Relaxed surfaces of Mg4VHf3N8 (R-3m)

Miller indices refer to the conventional cell with roughly a = 6.3 Å, c = 15.2 Å. A slab's termination, or an adsorbate's site, needn't be the most stable one. Unless it was free, the lattice is the bulk crystal's, which may come from another functional.

A (01-12) slab (12 Hf, 16 Mg, 32 N and 4 V atoms, net moment 4 μB), relaxed in r2SCAN with the first 32 atoms held:
64
Lattice="6.226 0 0 0 6.2499 0 0 0 30.5833" pbc="T T F"
N 1.433 1.512 11.93
N 1.433 4.738 11.93
Mg 3.084 0 11.957
V 6.197 0 11.957
N 4.734 1.512 11.984
Mg 3.084 3.125 11.957
Hf 6.197 3.125 11.957
N 4.734 4.738 11.984
N 6.155 0 14.121
N 6.146 3.125 14.143
N 3.119 0 14.201
Mg 1.52 1.562 14.172
Hf 4.633 1.562 14.172
N 3.111 3.125 14.223
Mg 1.52 4.687 14.172
Hf 4.633 4.687 14.172
Hf 3.069 0 16.387
Mg 6.182 0 16.387
N 1.607 1.613 16.414
N 4.531 1.613 16.36
V 3.069 3.125 16.387
Mg 6.182 3.125 16.387
N 1.607 4.637 16.414
N 4.531 4.637 16.36
N 3.019 0 18.573
Hf 1.505 1.562 18.602
Mg 4.618 1.562 18.602
N 3.028 3.125 18.551
N 6.218 3.125 18.631
Hf 1.505 4.687 18.602
Mg 4.618 4.687 18.602
N 6.209 0 18.653
Hf 3.015 0 7.54
N 4.492 1.675 7.502
Mg 0.041 3.125 7.519
N 4.492 4.575 7.502
Mg 6.162 0 7.562
N 1.579 1.563 7.552
N 1.579 4.687 7.552
V 3.362 3.125 7.757
N 3.041 0 9.628
N 3.1 3.125 9.641
N 6.212 0 9.736
Hf 1.466 1.549 9.731
Hf 1.466 4.701 9.731
Mg 4.645 1.53 9.793
N 0.023 3.125 9.763
Mg 4.645 4.72 9.793
Mg 3.064 0 20.78
N 1.445 1.531 20.776
Mg 3.066 3.125 20.769
Hf 6.198 3.125 20.814
N 1.445 4.719 20.776
V 0.01 0 20.924
N 4.667 1.538 20.886
N 4.667 4.711 20.886
N 6.152 0 22.784
Hf 4.54 1.573 22.937
Hf 4.54 4.677 22.937
Mg 1.55 1.574 22.955
N 3.111 3.125 23.009
N 6.111 3.125 23.021
Mg 1.55 4.676 22.955
N 3.116 0 23.125
